Relaxed structures: P41212 Ti5Si4(001) on Fm-3m Cu(100)

2 cells of Ti5Si4(001) on 13 of Cu(100), with [1-10] along [015]; the film is strained by −3.6% and −3.6% in the plane and +1.9% along its normal. The learned potential PET-MAD placed the film on the substrate, for up to three pairs of terminations. DFT then relaxed up to 6 Å on each side of the interface, with the rest of the substrate held and the rest of the film rigid, and the same atoms of each slab alone.

The interface (91 Cu, 32 Si and 40 Ti atoms), relaxed in r2SCAN+rVV10:
163
Lattice="-7.5718 -5.0479 0 5.0479 -7.5718 0 0 0 38.4" pbc="T T F"
Cu -2.524 -10.097 7.398
Cu 0 -10.097 7.398
Cu -5.048 -7.573 7.398
Cu -2.524 -7.573 7.398
Cu 0 -7.573 7.398
Cu 2.524 -7.573 7.398
Cu -5.048 -5.049 7.398
Cu -2.524 -5.049 7.398
Cu 0 -5.049 7.398
Cu 2.524 -5.049 7.398
Cu -2.524 -2.525 7.398
Cu 0 -2.525 7.398
Cu 0 -0.001 7.398
Cu -1.263 -11.359 9.116
Cu -3.787 -8.835 9.116
Cu -1.263 -8.835 9.116
Cu 1.261 -8.835 9.116
Cu -6.31 -6.311 9.116
Cu -3.787 -6.311 9.116
Cu -1.263 -6.311 9.116
Cu 1.261 -6.311 9.116
Cu 3.785 -6.311 9.116
Cu -3.787 -3.787 9.116
Cu -1.263 -3.787 9.116
Cu 1.261 -3.787 9.116
Cu -1.263 -1.263 9.116
Cu -2.523 -10.095 10.894
Cu 0.001 -10.095 10.894
Cu -5.047 -7.571 10.894
Cu -2.523 -7.571 10.894
Cu 0.001 -7.571 10.894
Cu 2.525 -7.571 10.894
Cu -7.571 -5.047 10.894
Cu -5.047 -5.047 10.894
Cu -2.523 -5.047 10.894
Cu 0.001 -5.047 10.894
Cu 2.525 -5.047 10.894
Cu -2.523 -2.523 10.894
Cu 0.001 -2.523 10.894
Cu -1.262 -11.358 12.648
Cu -3.786 -8.834 12.648
Cu -1.262 -8.834 12.648
Cu 1.262 -8.834 12.648
Cu -6.31 -6.31 12.648
Cu -3.786 -6.31 12.648
Cu -1.262 -6.31 12.648
Cu 1.262 -6.31 12.648
Cu 3.786 -6.31 12.648
Cu -3.786 -3.786 12.648
Cu -1.262 -3.786 12.648
Cu 1.262 -3.786 12.648
Cu -1.262 -1.262 12.648
Cu -2.545 -10.091 14.413
Cu -0.005 -10.087 14.395
Cu -5.077 -7.604 14.422
Cu -2.53 -7.565 14.399
Cu 5.016 -7.591 14.423
Cu 0.029 -7.546 14.388
Cu -5.084 -5.08 14.399
Cu -2.508 -5.029 14.377
Cu 0.032 -5.011 14.432
Cu -0.002 -2.552 14.429
Cu -2.474 -2.504 14.435
Cu 2.521 -7.559 14.465
Cu 2.507 -5.06 14.452
Cu -3.756 -3.803 16.029
Cu -1.324 -11.39 16.103
Cu -1.166 -8.736 16.136
Cu -3.834 -6.323 16.131
Cu -1.261 -6.23 16.062
Cu 1.252 -8.851 16.189
Cu -3.774 -8.817 16.164
Cu -6.399 -6.452 16.221
Cu -1.207 -1.255 16.23
Cu 1.177 -6.336 16.275
Cu 3.75 -6.26 16.263
Cu 1.279 -3.815 16.33
Cu -1.157 -3.759 16.353
Cu -2.323 -9.876 17.785
Cu -5.281 -5.218 17.789
Cu 0.175 -10.447 17.855
Cu 2.488 -7.607 17.878
Cu -2.291 -7.266 17.87
Cu -2.779 -4.947 17.867
Cu -2.523 -2.446 17.95
Cu -4.701 -7.693 18.121
Cu 2.348 -5.072 18.114
Cu 4.941 -7.431 18.219
Cu -0.254 -5.539 18.191
Ti 0.434 -2.512 18.778
Ti -0.347 -8.364 19.021
Cu -3.355 -10.455 19.703
Cu -1.735 -3.897 19.691
Si -1.007 -11.023 19.755
Si -2.913 -8.08 19.896
Si -1.662 -1.45 19.873
Ti 1.765 -6.805 20.033
Ti -4.43 -5.787 19.954
Si 0.384 -4.681 20.255
Ti 1.187 -10.12 20.662
Ti -1.346 -6.339 20.727
Ti 2.499 -3.766 20.777
Ti -2.529 -12.583 20.951
Si 0.262 -8.043 21.564
Si -6.041 -6.761 21.582
Si -2.924 -4.664 21.579
Si 3.354 -5.944 21.708
Ti -1.915 -9.519 21.954
Ti -0.66 -3.142 22.046
Ti 2.731 -8.288 22.349
Ti -3.578 -7.022 22.323
Ti 1.028 -5.796 22.803
Ti -5.237 -4.555 22.818
Si -4.215 -9.289 23.218
Si -1.199 -7.295 23.245
Si -2.988 -2.991 23.174
Si 0.095 -0.974 23.327
Ti 0.426 -8.968 23.947
Ti -2.119 -5.183 23.921
Ti 4.195 -6.457 23.961
Ti 1.699 -2.665 23.964
Si -1.239 -10.553 24.552
Si 0.016 -4.24 24.554
Si 2.061 -7.317 24.682
Si -4.235 -6.058 24.683
Ti -2.721 -8.285 25.084
Ti -1.459 -1.975 25.084
Ti 2.357 -4.903 25.483
Ti -3.953 -3.641 25.483
Ti -0.109 -6.549 25.892
Ti -6.418 -5.287 25.892
Si -2.884 -10.604 26.256
Si -1.622 -4.294 26.256
Si 1.392 -8.8 26.411
Si -4.918 -7.538 26.411
Ti -0.71 -9.756 26.984
Ti 3.094 -7.193 27.029
Ti -3.215 -5.931 27.029
Ti 0.552 -3.447 26.984
Si -1.626 -7.602 27.666
Si -0.364 -1.292 27.666
Si 1.389 -5.574 27.783
Si -4.921 -4.312 27.783
Ti -3.887 -9.122 28.118
Ti -2.626 -2.812 28.118
Ti -2.253 -11.58 28.573
Ti -0.991 -5.27 28.573
Ti 0.659 -7.744 29.094
Ti -5.651 -6.482 29.094
Si -1.538 -9.24 29.338
Si -0.276 -2.93 29.338
Si 2.895 -6.273 29.4
Si -3.415 -5.011 29.4
Ti -2.445 -7.104 30.098
Ti -1.183 -0.794 30.098
Ti -0.001 -10.913 30.157
Ti 1.261 -4.603 30.157
Si 1.808 -9.436 30.718
Si -4.501 -8.174 30.718
Ti -3.09 -10.273 30.968
Ti -1.828 -3.963 30.968
Si -0.438 -6.103 31.065
Si -6.748 -4.841 31.065

The strained slab of P41212 Ti5Si4(001) alone (32 Si and 40 Ti atoms), relaxed in r2SCAN+rVV10:
72
Lattice="-7.5718 -5.0479 0 5.0479 -7.5718 0 0 0 25.6" pbc="T T F"
Ti -0.658 -8.602 6.938
Ti 0.604 -2.293 6.938
Si -2.998 -7.778 7.38
Si -1.736 -1.468 7.38
Si -0.834 -11.081 7.616
Ti 1.762 -6.962 7.568
Ti -4.548 -5.7 7.568
Si 0.428 -4.771 7.616
Ti 1.266 -10.035 8.332
Ti -5.043 -8.773 8.332
Ti 5.012 -7.525 8.434
Ti -1.298 -6.263 8.434
Si 3.371 -5.898 9.132
Si -2.939 -4.636 9.132
Si 0.254 -8.012 9.201
Si -6.056 -6.75 9.2
Ti -1.959 -9.443 9.379
Ti -0.697 -3.133 9.379
Ti 2.71 -8.24 9.934
Ti -3.6 -6.978 9.934
Ti 1.056 -5.796 10.39
Ti -5.253 -4.534 10.39
Si -4.235 -9.288 10.748
Si -2.973 -2.978 10.748
Si -1.202 -7.287 10.869
Si 0.059 -0.977 10.869
Ti 0.421 -8.97 11.545
Ti 4.176 -6.432 11.484
Ti -2.134 -5.17 11.484
Ti 1.683 -2.66 11.545
Si -1.256 -10.555 12.134
Si 0.006 -4.245 12.134
Si 2.058 -7.308 12.267
Si -4.251 -6.046 12.267
Ti -2.736 -8.281 12.657
Ti -1.474 -1.971 12.657
Ti 2.342 -4.899 13.055
Ti -3.968 -3.637 13.055
Ti -0.124 -6.545 13.465
Ti -6.434 -5.283 13.465
Si -2.899 -10.6 13.829
Si -1.637 -4.29 13.829
Si 1.377 -8.796 13.983
Si -4.933 -7.534 13.983
Ti -0.725 -9.752 14.556
Ti 3.079 -7.189 14.602
Ti -3.231 -5.927 14.602
Ti 0.537 -3.443 14.556
Si -1.642 -7.598 15.239
Si -0.38 -1.289 15.239
Si 1.373 -5.57 15.355
Si -4.936 -4.308 15.355
Ti -3.903 -9.118 15.691
Ti -2.641 -2.808 15.691
Ti -2.268 -11.576 16.146
Ti -1.006 -5.266 16.146
Ti 0.644 -7.74 16.666
Ti -5.666 -6.478 16.666
Si -1.553 -9.236 16.91
Si -0.291 -2.926 16.91
Si 2.88 -6.269 16.973
Si -3.43 -5.007 16.973
Ti -0.016 -10.909 17.73
Ti 3.85 -8.362 17.67
Ti -2.46 -7.1 17.67
Ti 1.246 -4.599 17.73
Si 1.793 -9.432 18.291
Si -4.517 -8.17 18.291
Ti -3.105 -10.269 18.54
Ti -1.843 -3.959 18.54
Si -0.453 -6.099 18.638
Si -6.763 -4.837 18.638

The interface (91 Cu, 32 Si and 40 Ti atoms), relaxed in r2SCAN+rVV10:
163
Lattice="-7.5718 -5.0479 0 5.0479 -7.5718 0 0 0 38.4" pbc="T T F"
Cu -2.524 -10.097 7.37
Cu 0 -10.097 7.37
Cu -5.048 -7.573 7.37
Cu -2.524 -7.573 7.37
Cu 0 -7.573 7.37
Cu 2.524 -7.573 7.37
Cu -5.048 -5.049 7.37
Cu -2.524 -5.049 7.37
Cu 0 -5.049 7.37
Cu 2.524 -5.049 7.37
Cu -2.524 -2.525 7.37
Cu 0 -2.525 7.37
Cu 0 -0.001 7.37
Cu -1.263 -11.359 9.088
Cu -3.787 -8.835 9.088
Cu -1.263 -8.835 9.088
Cu 1.261 -8.835 9.088
Cu -6.31 -6.311 9.088
Cu -3.787 -6.311 9.088
Cu -1.263 -6.311 9.088
Cu 1.261 -6.311 9.088
Cu 3.785 -6.311 9.088
Cu -3.787 -3.787 9.088
Cu -1.263 -3.787 9.088
Cu 1.261 -3.787 9.088
Cu -1.263 -1.263 9.088
Cu -2.523 -10.095 10.866
Cu 0.001 -10.095 10.866
Cu -5.047 -7.571 10.866
Cu -2.523 -7.571 10.866
Cu 0.001 -7.571 10.866
Cu 2.525 -7.571 10.866
Cu -7.571 -5.047 10.866
Cu -5.047 -5.047 10.866
Cu -2.523 -5.047 10.866
Cu 0.001 -5.047 10.866
Cu 2.525 -5.047 10.866
Cu -2.523 -2.523 10.866
Cu 0.001 -2.523 10.866
Cu -1.262 -11.358 12.619
Cu -3.786 -8.834 12.619
Cu -1.262 -8.834 12.619
Cu 1.262 -8.834 12.619
Cu -6.31 -6.31 12.619
Cu -3.786 -6.31 12.619
Cu -1.262 -6.31 12.619
Cu 1.262 -6.31 12.619
Cu 3.786 -6.31 12.619
Cu -3.786 -3.786 12.619
Cu -1.262 -3.786 12.619
Cu 1.262 -3.786 12.619
Cu -1.262 -1.262 12.619
Cu -0.022 -5.063 14.339
Cu 2.568 -5.107 14.32
Cu -2.531 -2.545 14.348
Cu -0.017 -2.459 14.349
Cu -2.485 -10.154 14.417
Cu -0.018 -10.161 14.406
Cu -0.019 -7.564 14.351
Cu 2.563 -7.555 14.376
Cu -4.984 -7.44 14.384
Cu -2.519 -7.556 14.454
Cu -2.592 -5.068 14.464
Cu -7.541 -5.038 14.495
Cu -5.075 -5.005 14.502
Cu 1.343 -3.749 15.805
Cu 1.225 -8.797 15.929
Cu -3.817 -8.913 16.023
Cu -1.144 -6.321 16.123
Cu -1.229 -3.737 16.066
Cu -1.243 -8.934 16.163
Cu 3.763 -6.328 16.239
Cu 1.302 -6.249 16.211
Cu -1.351 -1.329 16.186
Cu -6.403 -6.405 16.297
Cu -3.658 -3.642 16.336
Cu -1.094 -11.41 16.54
Cu -4.014 -6.063 16.487
Cu -2.614 -7.587 17.564
Cu 0.303 -4.531 17.661
Cu 2.203 -7.873 17.823
Cu 0.323 -9.618 17.945
Cu -5.107 -8.163 17.907
Cu 4.88 -7.632 17.888
Cu -2.08 -5.109 17.907
Cu -3.176 -9.996 18.199
Cu -0.027 -6.964 18.396
Cu -2.177 -2.637 18.545
Cu -4.135 -4.201 18.746
Cu -5.6 -5.999 18.803
Cu 2.117 -5.6 18.817
Si 0.115 -2.383 18.863
Si -1.411 -8.717 19.153
Ti -1.44 -11.2 19.79
Ti -3.002 -6.599 19.802
Ti 3.468 -7.843 19.9
Ti -0.357 -4.824 19.937
Ti 0.853 -9.394 20.474
Ti 2.102 -3.201 20.507
Si -3.855 -10.46 20.581
Si -2.67 -4.117 20.553
Si -0.608 -7.202 20.861
Si -6.857 -5.998 20.874
Ti 1.556 -6.284 21.444
Ti -1.003 -2.543 21.432
Ti -4.757 -5.022 21.456
Ti -2.261 -8.848 21.551
Si -0.642 -10.518 22.231
Si 2.455 -8.444 22.183
Si -3.871 -7.172 22.171
Si 0.604 -4.213 22.259
Ti -2.881 -11.989 22.589
Ti -1.647 -5.668 22.599
Ti -4.528 -9.515 23.005
Ti -3.275 -3.199 23.008
Ti 0.12 -8.308 23.433
Ti -6.188 -7.051 23.443
Si 2.393 -6.774 23.824
Si -3.92 -5.516 23.828
Si -2.122 -9.815 23.944
Si -0.875 -3.493 23.926
Ti -3.065 -7.705 24.55
Ti 0.746 -5.173 24.604
Ti -5.558 -3.917 24.604
Ti -1.806 -1.391 24.561
Si -0.923 -6.771 25.204
Si -7.233 -5.509 25.204
Si 1.132 -9.828 25.349
Si -5.178 -8.566 25.349
Ti -3.67 -10.803 25.723
Ti -2.408 -4.493 25.723
Ti 1.413 -7.422 26.114
Ti -4.897 -6.16 26.114
Ti -1.072 -9.078 26.531
Ti 0.19 -2.768 26.531
Si 3.744 -8.095 26.884
Si -2.566 -6.833 26.884
Si 1.68 -4.992 27.028
Si -4.63 -3.73 27.028
Ti -4.162 -8.451 27.699
Ti -0.41 -5.974 27.651
Ti -6.72 -4.712 27.651
Ti -2.9 -2.141 27.699
Si -2.573 -10.134 28.345
Si -1.311 -3.824 28.345
Si 0.456 -8.103 28.446
Si -5.854 -6.841 28.446
Ti 2.731 -6.578 28.651
Ti -3.579 -5.316 28.651
Ti -1.922 -7.824 29.224
Ti -0.66 -1.514 29.224
Ti -0.259 -10.335 29.558
Ti 1.003 -4.026 29.558
Si -2.66 -11.784 30.076
Si 2.044 -8.63 30.146
Si -4.266 -7.368 30.146
Si -1.398 -5.474 30.076
Ti -3.383 -9.543 30.729
Ti -2.121 -3.233 30.729
Ti 0.215 -7.128 30.783
Ti -6.095 -5.866 30.783
Si 2.176 -5.769 31.105
Si -4.134 -4.507 31.105

The strained slab of P41212 Ti5Si4(001) alone (32 Si and 40 Ti atoms), relaxed in r2SCAN+rVV10:
72
Lattice="-7.5718 -5.0479 0 5.0479 -7.5718 0 0 0 25.6" pbc="T T F"
Si -1.242 -8.508 6.788
Si 0.02 -2.198 6.788
Ti 3.502 -7.83 7.542
Ti -2.808 -6.568 7.542
Ti -1.547 -11.108 7.57
Ti -0.285 -4.799 7.57
Si -3.889 -10.422 8.202
Si -2.627 -4.112 8.202
Ti 0.805 -9.43 8.299
Ti 2.067 -3.12 8.299
Si -0.516 -7.171 8.564
Si -6.826 -5.909 8.564
Ti -2.256 -8.825 9.208
Ti 1.601 -6.23 9.185
Ti -4.709 -4.968 9.185
Ti -0.994 -2.515 9.208
Si 2.48 -8.398 9.857
Si -3.83 -7.136 9.857
Si -0.674 -10.514 9.954
Si 0.588 -4.204 9.954
Ti -2.883 -11.977 10.331
Ti -1.621 -5.668 10.331
Ti -4.527 -9.48 10.712
Ti -3.265 -3.17 10.712
Ti 0.137 -8.283 11.137
Ti -6.173 -7.021 11.137
Si 2.406 -6.752 11.542
Si -3.903 -5.49 11.542
Si -2.119 -9.782 11.658
Si -0.857 -3.472 11.658
Ti -3.056 -7.677 12.259
Ti 0.759 -5.157 12.308
Ti -5.551 -3.895 12.308
Ti -1.794 -1.367 12.259
Si -0.914 -6.748 12.912
Si -7.224 -5.486 12.912
Si 1.141 -9.805 13.057
Si -5.169 -8.543 13.057
Ti -3.661 -10.78 13.431
Ti -2.399 -4.47 13.431
Ti 1.422 -7.4 13.822
Ti -4.888 -6.138 13.822
Ti -1.063 -9.056 14.239
Ti 0.199 -2.746 14.239
Si 3.753 -8.073 14.592
Si -2.557 -6.811 14.592
Si 1.689 -4.969 14.736
Si -4.621 -3.707 14.736
Ti -4.153 -8.428 15.407
Ti -0.401 -5.952 15.359
Ti -6.711 -4.69 15.359
Ti -2.891 -2.118 15.407
Si -2.564 -10.111 16.053
Si -1.302 -3.801 16.053
Si 0.465 -8.08 16.154
Si -5.845 -6.818 16.154
Ti 2.74 -6.555 16.359
Ti -3.57 -5.293 16.359
Ti -1.913 -7.801 16.932
Ti -0.651 -1.491 16.932
Ti -0.25 -10.313 17.267
Ti 1.012 -4.003 17.267
Si -2.651 -11.761 17.784
Si -1.389 -5.451 17.784
Si 2.053 -8.607 17.854
Si -4.257 -7.345 17.854
Ti -3.374 -9.52 18.437
Ti -2.112 -3.21 18.437
Ti 0.224 -7.105 18.491
Ti -6.086 -5.843 18.491
Si 2.185 -5.746 18.813
Si -4.125 -4.484 18.813

The interface (91 Cu, 32 Si and 40 Ti atoms), relaxed in r2SCAN+rVV10:
163
Lattice="-7.5718 -5.0479 0 5.0479 -7.5718 0 0 0 38.4" pbc="T T F"
Cu -2.524 -10.097 7.271
Cu 0 -10.097 7.271
Cu -5.048 -7.573 7.271
Cu -2.524 -7.573 7.271
Cu 0 -7.573 7.271
Cu 2.524 -7.573 7.271
Cu -5.048 -5.049 7.271
Cu -2.524 -5.049 7.271
Cu 0 -5.049 7.271
Cu 2.524 -5.049 7.271
Cu -2.524 -2.525 7.271
Cu 0 -2.525 7.271
Cu 0 -0.001 7.271
Cu -1.263 -11.359 8.989
Cu -3.787 -8.835 8.989
Cu -1.263 -8.835 8.989
Cu 1.261 -8.835 8.989
Cu -6.31 -6.311 8.989
Cu -3.787 -6.311 8.989
Cu -1.263 -6.311 8.989
Cu 1.261 -6.311 8.989
Cu 3.785 -6.311 8.989
Cu -3.787 -3.787 8.989
Cu -1.263 -3.787 8.989
Cu 1.261 -3.787 8.989
Cu -1.263 -1.263 8.989
Cu -2.523 -10.095 10.767
Cu 0.001 -10.095 10.767
Cu -5.047 -7.571 10.767
Cu -2.523 -7.571 10.767
Cu 0.001 -7.571 10.767
Cu 2.525 -7.571 10.767
Cu -7.571 -5.047 10.767
Cu -5.047 -5.047 10.767
Cu -2.523 -5.047 10.767
Cu 0.001 -5.047 10.767
Cu 2.525 -5.047 10.767
Cu -2.523 -2.523 10.767
Cu 0.001 -2.523 10.767
Cu -1.262 -11.358 12.521
Cu -3.786 -8.834 12.521
Cu -1.262 -8.834 12.521
Cu 1.262 -8.834 12.521
Cu -6.31 -6.31 12.521
Cu -3.786 -6.31 12.521
Cu -1.262 -6.31 12.521
Cu 1.262 -6.31 12.521
Cu 3.786 -6.31 12.521
Cu -3.786 -3.786 12.521
Cu -1.262 -3.786 12.521
Cu 1.262 -3.786 12.521
Cu -1.262 -1.262 12.521
Cu -2.535 -10.094 14.312
Cu -0.005 -10.061 14.273
Cu -5.025 -7.597 14.271
Cu -2.523 -7.584 14.318
Cu -0.041 -7.586 14.282
Cu 2.521 -7.588 14.271
Cu -2.514 -5.054 14.315
Cu -7.557 -5.047 14.3
Cu -5.026 -5.047 14.29
Cu -0.027 -5.045 14.289
Cu 2.524 -5.045 14.263
Cu -2.513 -2.515 14.295
Cu 0.005 -2.529 14.268
Cu 1.231 -6.306 15.914
Cu -1.206 -11.331 16.008
Cu -6.261 -6.397 15.984
Cu -3.787 -3.697 16.018
Cu -1.257 -1.249 16.043
Cu -3.843 -8.882 16.084
Cu -1.278 -8.868 16.142
Cu 1.223 -8.77 16.093
Cu -1.276 -6.38 16.144
Cu -3.781 -6.315 16.063
Cu 3.723 -6.328 16.056
Cu -1.195 -3.766 16.052
Cu 1.279 -3.817 16.075
Cu -7.419 -5.151 17.59
Cu -2.538 -4.878 17.683
Cu -2.628 -10.22 17.804
Cu 0.144 -5.261 17.764
Cu -4.976 -5.06 17.83
Cu -2.431 -2.389 17.79
Cu -2.674 -7.696 17.87
Cu -5.15 -7.543 17.854
Cu 2.258 -7.187 17.859
Cu 0.161 -10.1 17.991
Cu -0.021 -2.591 17.997
Cu -0.186 -7.704 18.119
Cu 2.675 -4.756 19.018
Si -1.24 -11.315 19.345
Si 1.703 -8.832 19.571
Ti 4.004 -7.501 19.649
Ti -1.787 -6.07 19.653
Si 0.346 -4.26 19.73
Si -4.015 -7.592 19.876
Ti -2.432 -9.337 20.294
Ti 1.134 -6.551 20.32
Ti -1.638 -2.904 20.343
Ti -5.167 -5.599 20.505
Si -0.832 -7.705 21.215
Si 3.317 -5.738 21.239
Si 0.25 -1.42 21.153
Si -3.052 -4.604 21.278
Ti 0.559 -9.961 21.64
Ti 1.903 -3.536 21.68
Ti -1.914 -11.588 21.929
Ti -0.665 -5.235 21.987
Ti -3.088 -6.925 22.444
Ti 3.161 -8.11 22.456
Si -1.609 -9.203 22.797
Si -0.446 -2.867 22.798
Si 1.67 -5.888 22.898
Si -4.665 -4.695 22.941
Ti -6.352 -6.264 23.524
Ti -3.748 -10.026 23.593
Ti 0.006 -7.477 23.567
Ti -2.537 -3.728 23.616
Si 1.602 -9.181 24.175
Si -4.703 -7.917 24.177
Si 4.691 -7.137 24.311
Si -1.63 -5.88 24.323
Ti -0.625 -10.701 24.697
Ti 0.624 -4.367 24.667
Ti -2.295 -8.217 25.107
Ti -1.033 -1.907 25.107
Ti 2.371 -7.012 25.515
Ti -3.939 -5.75 25.515
Si 0.107 -8.509 25.89
Si 1.369 -2.199 25.89
Si -2.945 -10.557 26.034
Si -1.683 -4.247 26.034
Ti -4.519 -8.869 26.599
Ti -3.257 -2.559 26.599
Ti -0.741 -6.388 26.663
Ti -7.051 -5.126 26.663
Si 1.369 -5.452 27.274
Si -4.941 -4.189 27.274
Si 3.374 -8.489 27.407
Si -2.935 -7.227 27.407
Ti -1.407 -9.499 27.77
Ti -0.145 -3.189 27.77
Ti 1.07 -7.842 28.215
Ti -5.24 -6.58 28.215
Ti 3.526 -6.201 28.705
Ti -2.784 -4.939 28.705
Si 0.831 -10.286 28.939
Si 2.093 -3.976 28.939
Si -1.272 -7.177 29.029
Si -0.01 -0.867 29.029
Ti 0.382 -5.559 29.707
Ti -5.927 -4.297 29.707
Ti -3.44 -8.037 29.788
Ti -2.178 -1.727 29.788
Si -2.413 -10.133 30.451
Si -1.151 -3.823 30.451
Ti -0.213 -8.796 30.587
Ti 1.049 -2.487 30.587
Si 1.88 -7.235 30.747
Si -4.43 -5.973 30.747
Ti 2.71 -4.889 31.203
Ti -3.6 -3.627 31.203

The strained slab of P41212 Ti5Si4(001) alone (32 Si and 40 Ti atoms), relaxed in r2SCAN+rVV10:
72
Lattice="-7.5718 -5.0479 0 5.0479 -7.5718 0 0 0 25.6" pbc="T T F"
Si -1.116 -11.017 6.878
Si 0.145 -4.707 6.878
Ti 4.306 -7.365 7.046
Ti -2.004 -6.104 7.046
Si 2.205 -8.779 7.263
Si -4.105 -7.518 7.263
Ti -2.631 -9.344 7.826
Ti -1.369 -3.034 7.826
Ti 1.128 -6.713 7.886
Ti -5.182 -5.451 7.886
Si -0.959 -7.705 8.612
Si 0.303 -1.395 8.612
Si 3.266 -5.815 8.697
Si -3.044 -4.553 8.697
Ti 0.514 -9.941 8.899
Ti 1.776 -3.631 8.899
Ti -1.956 -11.587 9.427
Ti -0.695 -5.277 9.427
Ti 3.175 -8.158 9.911
Ti -3.135 -6.896 9.911
Si -1.658 -9.202 10.228
Si -0.396 -2.892 10.228
Si 1.642 -5.914 10.35
Si -4.668 -4.652 10.35
Ti -3.779 -10.04 11.044
Ti -0.025 -7.506 10.983
Ti -6.335 -6.244 10.983
Ti -2.517 -3.73 11.044
Si 1.583 -9.196 11.611
Si -4.727 -7.934 11.611
Si 4.672 -7.151 11.763
Si -1.638 -5.889 11.763
Ti -0.652 -10.703 12.126
Ti 0.61 -4.393 12.126
Ti -2.306 -8.229 12.547
Ti -1.044 -1.919 12.547
Ti 2.359 -7.024 12.956
Ti -3.951 -5.762 12.956
Si 0.095 -8.521 13.33
Si 1.357 -2.211 13.33
Si -2.957 -10.569 13.474
Si -1.695 -4.259 13.474
Ti -4.531 -8.88 14.039
Ti -3.269 -2.571 14.039
Ti -0.753 -6.4 14.104
Ti -7.063 -5.138 14.104
Si 1.357 -5.463 14.714
Si -4.953 -4.201 14.714
Si 3.362 -8.5 14.847
Si -2.947 -7.238 14.847
Ti -1.419 -9.51 15.21
Ti -0.157 -3.201 15.21
Ti 1.058 -7.853 15.655
Ti -5.251 -6.591 15.655
Ti 3.514 -6.213 16.145
Ti -2.796 -4.95 16.145
Si 0.82 -10.297 16.379
Si 2.082 -3.987 16.379
Si -1.284 -7.188 16.47
Si -0.022 -0.878 16.47
Ti 0.371 -5.571 17.147
Ti -5.939 -4.309 17.147
Ti -3.452 -8.048 17.228
Ti -2.19 -1.738 17.228
Si -2.424 -10.144 17.891
Si -1.162 -3.834 17.891
Ti -0.224 -8.808 18.027
Ti 1.037 -2.498 18.027
Si 1.868 -7.247 18.187
Si -4.442 -5.984 18.187
Ti 2.698 -4.901 18.643
Ti -3.611 -3.639 18.643
